Relaxed structures: P4/nmm CaHCl(001) on Pm-3m SrTiO3(100)

1 cell of CaHCl(001) on 1 of SrTiO3(100), with [010] along [010]; the film is strained by +2.5% and +2.5% in the plane and −3.1% along its normal. The learned potential PET-MAD placed the film on the substrate, for up to three pairs of terminations. DFT then relaxed up to 6 Å on each side of the interface, with the rest of the substrate held and the rest of the film rigid, and the same atoms of each slab alone.

The interface (6 Ca, 6 Cl, 6 H, 15 O, 5 Sr and 5 Ti atoms), relaxed in r2SCAN+rVV10:
43
Lattice="3.902 0 0 0 3.902 0 0 0 51.2" pbc="T T F"
O 1.948 1.948 6.658
Sr 0.004 0.002 6.867
O 3.901 1.949 8.604
Ti 1.952 1.952 8.559
O 1.95 3.9 8.603
Sr 0.002 0.001 10.612
O 1.95 1.949 10.57
O 1.951 0 12.505
O 0 1.951 12.505
Ti 1.951 1.951 12.505
Sr 0 0 14.456
O 1.951 1.951 14.456
O 1.951 0 16.407
O 0 1.951 16.407
Ti 1.951 1.951 16.407
Sr 0 0 18.358
O 1.951 1.951 18.358
O 1.959 0.009 20.297
Ti 1.931 1.93 20.287
O 0.008 1.96 20.297
O 1.969 1.97 22.25
Sr 3.876 3.876 22.336
Ti 1.889 1.889 24.109
O 1.978 0.039 24.173
O 0.038 1.979 24.173
Cl 2.005 2.007 26.762
Ca 0.054 0.056 27.717
H 2.005 0.055 29.017
H 0.053 2.006 29.017
Ca 2.005 2.007 30.303
Cl 0.055 0.056 31.329
Cl 2.002 2.002 33.298
Ca 0.052 0.052 34.32
H 2.003 0.054 35.613
H 0.053 2.004 35.613
Ca 2.005 2.006 36.906
Cl 0.055 0.056 37.928
Cl 2.002 2.002 39.897
Ca 0.041 0.052 40.923
H 1.995 0.052 42.204
H 0.045 2.007 42.203
Ca 1.997 2.005 43.479
Cl 0.045 0.06 44.597

The strained slab of P4/nmm CaHCl(001) alone (6 Ca, 6 Cl and 6 H atoms), relaxed in r2SCAN+rVV10:
18
Lattice="3.902 0 0 0 3.902 0 0 0 32" pbc="T T F"
Cl 2.003 2.016 7.021
Ca 0.06 0.064 8.133
H 2.008 0.062 9.412
H 0.058 2.012 9.412
Ca 2.011 2.013 10.689
Cl 0.059 0.055 11.71
Cl 2.006 2 13.68
Ca 0.056 0.05 14.702
H 2.007 0.053 15.995
H 0.057 2.002 15.995
Ca 2.009 2.004 17.288
Cl 0.059 0.055 18.31
Cl 2.006 2 20.279
Ca 0.045 0.051 21.305
H 1.999 0.05 22.586
H 0.049 2.005 22.585
Ca 2.001 2.004 23.861
Cl 0.049 0.059 24.979

The interface (6 Ca, 6 Cl, 6 H, 15 O, 5 Sr and 5 Ti atoms), relaxed in r2SCAN+rVV10:
43
Lattice="3.902 0 0 0 3.902 0 0 0 51.2" pbc="T T F"
O 1.989 0.035 6.541
O 0.046 1.979 6.547
Ti 1.89 1.905 6.635
Sr 3.867 3.886 8.375
O 1.97 1.957 8.475
O 1.979 0.001 10.426
Ti 1.908 1.948 10.443
O 0.022 1.952 10.425
Sr 0 0 12.365
O 1.951 1.951 12.365
O 1.951 0 14.316
O 0 1.951 14.316
Ti 1.951 1.951 14.316
Sr 0 0 16.267
O 1.951 1.951 16.267
O 1.951 0 18.218
O 0 1.951 18.218
Ti 1.951 1.951 18.218
Sr 0.002 0.002 20.117
O 1.95 1.95 20.162
O 3.901 1.95 22.114
O 1.95 3.901 22.114
Ti 1.95 1.951 22.166
Sr 3.901 3.901 23.835
O 1.951 1.951 24.087
Cl 3.9 0 26.768
Ca 1.949 1.951 27.733
H 1.949 0 29.034
H 3.9 1.951 29.034
Ca 3.9 3.901 30.323
Cl 1.948 1.951 31.354
Cl 3.895 3.896 33.323
Ca 1.945 1.947 34.345
H 3.897 1.949 35.638
H 1.947 3.899 35.639
Ca 3.898 3.901 36.931
Cl 1.948 1.951 37.954
Cl 3.895 3.896 39.923
Ca 1.935 1.947 40.948
H 3.889 1.947 42.229
H 1.938 3.901 42.228
Ca 3.891 3.9 43.504
Cl 1.938 1.955 44.622
